Relaxed crystal structures

LaFeSi2 (Cmcm), relaxed in r2SCAN:
{"group": "Cmcm", "cell": {"a": 4.224, "b": 17.221, "c": 4.092}, "sites": [["La", "4c", 0, 0.1051, 0.25], ["Fe", "4c", 0, 0.7498, 0.25], ["Si", "4c", 0, 0.3158, 0.25], ["Si", "4c", 0, 0.4632, 0.25]]}

LaFeSb2 (P4/nmm), relaxed in r2SCAN:
{"group": "P4/nmm", "origin": 2, "cell": {"a": 4.274, "c": 11.149}, "sites": [["La", "2c", 0.25, 0.25, 0.7367], ["Fe", "2a", 0.75, 0.25, 0], ["Sb", "2c", 0.25, 0.25, 0.1502], ["Sb", "2b", 0.75, 0.25, 0.5]]}

CaFeAs2 (P-1), relaxed in r2SCAN:
{"group": "P-1", "cell": {"a": 3.988, "b": 7.718, "c": 10.464, "alpha": 90.11, "beta": 90.66, "gamma": 90.54}, "sites": [["Ca", "2i", 0.2204, 0.1239, 0.2251], ["Ca", "2i", 0.2251, 0.6261, 0.2242], ["Fe", "2i", 0.226, 0.3798, 0.496], ["Fe", "2i", 0.2458, 0.8657, 0.4989], ["As", "2i", 0.2613, 0.1248, 0.6365], ["As", "2i", 0.2887, 0.6233, 0.6467], ["As", "2i", 0.2966, 0.3742, 0.9931], ["As", "2i", 0.2977, 0.8741, 0.9932]]}

MnFeAs2 (C2/m), relaxed in r2SCAN:
{"group": "C2/m", "cell": {"a": 6.372, "b": 3.758, "c": 5.361, "beta": 90.22}, "sites": [["Mn", "2a", 0, 0, 0], ["Fe", "2c", 0, 0, 0.5], ["As", "4i", 0.3374, 0, 0.2673]]}

MnFeAs2 (P21/m), no spin, relaxed in r2SCAN:
{"group": "P2_1/m", "cell": {"a": 5.496, "b": 3.134, "c": 6.074, "beta": 89.92}, "sites": [["Mn", "2e", 0.0006, 0.25, 0.199], ["Fe", "2e", 0.4998, 0.25, 0.2937], ["As", "2e", 0.2004, 0.25, 0.5661], ["As", "2e", 0.6992, 0.25, 0.931]]}

MnFeIr2 (P4/mmm), relaxed in r2SCAN:
{"group": "P4/mmm", "cell": {"a": 2.808, "c": 6.905}, "sites": [["Mn", "1a", 0, 0, 0], ["Fe", "1b", 0, 0, 0.5], ["Ir", "2h", 0.5, 0.5, 0.2555]]}

MnFePt2 (Pmmm), relaxed in r2SCAN:
{"group": "Pmmm", "cell": {"a": 2.805, "b": 5.601, "c": 3.637}, "sites": [["Mn", "1a", 0, 0, 0], ["Fe", "1e", 0, 0.5, 0], ["Pt", "2p", 0.5, 0.2542, 0.5]]}

MnFePt2 (Pmmm), relaxed in PBE:
{"group": "Pmmm", "cell": {"a": 2.78, "b": 5.55, "c": 3.697}, "sites": [["Mn", "1a", 0, 0, 0], ["Fe", "1e", 0, 0.5, 0], ["Pt", "2p", 0.5, 0.2527, 0.5]]}

KFeAs2 (P21/m), relaxed in r2SCAN:
{"group": "P2_1/m", "cell": {"a": 4.079, "b": 3.807, "c": 12.538, "beta": 92.64}, "sites": [["K", "2e", 0.2107, 0.25, 0.7285], ["Fe", "2e", 0.7508, 0.25, 0.0055], ["As", "2e", 0.2664, 0.25, 0.1138], ["As", "2e", 0.6861, 0.25, 0.5121]]}

KFeAs2 (P21/m), relaxed in PBE:
{"group": "P2_1/m", "cell": {"a": 4.062, "b": 3.771, "c": 12.57, "beta": 92.28}, "sites": [["K", "2e", 0.2159, 0.25, 0.7325], ["Fe", "2e", 0.7509, 0.25, 0.007], ["As", "2e", 0.2632, 0.25, 0.107], ["As", "2e", 0.692, 0.25, 0.5143]]}
